Relaxed surfaces of Mn2SiN3 (Cmc21)

Miller indices refer to the conventional cell with roughly a = 9.7 Å, b = 5.5 Å, c = 5.1 Å. A slab's termination, or an adsorbate's site, needn't be the most stable one. Unless it was free, the lattice is the bulk crystal's, which may come from another functional.

A (101) slab (24 Mn, 36 N and 12 Si atoms), relaxed in r2SCAN with the first 28 atoms held:
72
Lattice="5.7445 0 0 0 10.8434 0 0 0 26.4086" pbc="T T F"
N 1.094 2.035 11.001
N 1.778 7.456 11.001
Si 1.967 3.514 11.274
Si 0.906 8.936 11.274
N 3.607 3.28 11.779
N 5.01 8.702 11.779
Mn 4.839 4.897 12.082
Mn 3.778 10.318 12.082
N 1.094 4.679 12.225
N 1.778 10.101 12.225
Mn 0.905 1.047 12.81
Mn 1.967 6.468 12.81
N 4.65 1.078 13.068
N 3.966 6.5 13.068
Si 3.778 2.557 13.341
Si 4.839 7.979 13.341
N 2.138 2.324 13.845
N 0.734 7.745 13.845
Mn 0.905 3.94 14.149
Mn 1.967 9.361 14.149
N 4.65 3.722 14.292
N 3.966 9.144 14.292
Mn 4.839 0.09 14.876
Mn 3.778 5.511 14.876
N 1.094 0.121 15.135
N 1.778 5.543 15.135
Si 1.967 1.601 15.407
Si 0.906 7.022 15.407
N 3.524 5.19 7.64
N 5.093 10.611 7.64
Si 1.854 5.011 7.919
Si 1.018 10.433 7.919
Mn 3.895 1.373 8.017
Mn 4.722 6.794 8.017
N 1.93 1 8.262
N 0.942 6.422 8.262
Mn 0.94 2.73 8.67
Mn 1.932 8.152 8.67
N 4.742 2.92 9.024
N 3.875 8.342 9.024
Si 3.914 4.405 9.135
Si 4.703 9.826 9.135
N 2.176 4.224 9.649
N 0.696 9.645 9.649
N 3.987 0.165 10.181
Mn 2.064 0.451 10.225
N 4.63 5.587 10.18
Mn 0.808 5.873 10.225
Mn 4.844 1.965 10.801
Mn 3.772 7.387 10.801
N 3.627 1.401 15.834
N 4.99 6.823 15.834
Mn 4.834 2.979 16.185
Mn 3.782 8.401 16.185
N 1.101 2.83 16.288
N 1.771 8.251 16.289
Mn 1.883 4.631 17.109
N 3.986 4.676 17.14
Mn 0.989 10.053 17.109
N 4.631 10.097 17.14
Si 3.778 0.748 17.447
Si 4.839 6.17 17.447
N 2.133 0.665 17.96
N 0.739 6.087 17.96
N 4.804 1.984 18.13
Mn 1.016 2.128 18.071
N 3.813 7.406 18.13
Mn 1.856 7.55 18.071
N 1.902 3.508 18.741
Mn 3.772 3.502 18.738
N 0.971 8.93 18.742
Mn 4.845 8.924 18.738

A (112) slab (24 Mn, 36 N and 12 Si atoms, net moment 2.8 μB), relaxed in r2SCAN with the first 27 atoms held:
72
Lattice="5.6971 0 0 0.0951 10.9177 0 0 0 26.4182" pbc="T T F"
N 5.335 3.164 10.999
Si 0.457 1.655 11.28
Mn 5.264 7.28 11.371
N 2.155 1.829 11.612
N 3.266 7.212 11.847
Si 2.44 5.693 11.932
Mn 3.329 0.195 12.118
N 0.741 5.831 12.28
N 5.327 0.6 12.376
Mn 5.312 4.232 12.771
Mn 0.48 9.652 12.789
N 3.258 4.496 12.893
N 2.534 9.573 13.069
Si 3.353 8.064 13.35
Mn 2.368 2.772 13.441
N 5.051 8.238 13.682
N 0.37 2.703 13.917
Si 5.241 1.184 14.002
Mn 0.528 6.604 14.188
N 3.542 1.323 14.35
N 2.526 7.009 14.446
Mn 2.511 10.641 14.841
Mn 3.281 5.143 14.859
N 0.457 10.905 14.963
N 5.335 5.064 15.139
Si 0.457 3.556 15.419
Mn 5.264 9.181 15.511
Si 0.465 10.797 7.248
Mn 5.167 5.085 7.442
N 3.198 5.249 7.599
N 2.122 10.558 7.595
N 0.766 3.767 8.011
Si 2.419 3.855 8.104
Mn 3.336 9.278 8.144
N 5.344 9.54 8.191
Mn 5.278 2.222 8.46
N 3.285 2.572 8.764
Mn 0.555 7.778 8.805
N 2.556 7.728 9
Si 3.331 6.184 9.075
Mn 2.379 0.836 9.179
N 5.051 6.296 9.317
N 0.35 0.799 9.757
Si 5.331 10.193 9.847
Mn 0.488 4.714 10.079
N 3.635 10.352 10.198
N 2.545 5.127 10.258
Mn 3.32 3.227 10.745
Mn 2.53 8.749 10.769
N 0.467 9.031 10.83
N 2.184 3.648 15.61
N 3.202 9.086 15.927
Si 2.38 7.578 16.044
Mn 3.382 2.105 16.247
N 0.661 7.603 16.221
N 5.332 2.409 16.394
Mn 0.33 0.619 16.975
N 3.158 6.362 17.036
Mn 5.366 6.048 17.08
N 2.475 0.492 17.193
N 5.127 9.95 17.449
Si 3.397 9.884 17.466
Mn 2.325 4.552 17.575
Si 5.285 3.017 18.05
N 0.417 4.493 17.959
N 3.559 3.051 18.196
Mn 0.62 8.547 18.238
N 2.629 8.806 18.584
N 0.403 1.619 18.716
Mn 2.241 1.754 18.654
Mn 3.427 7.194 18.687
N 5.1 7.043 18.784
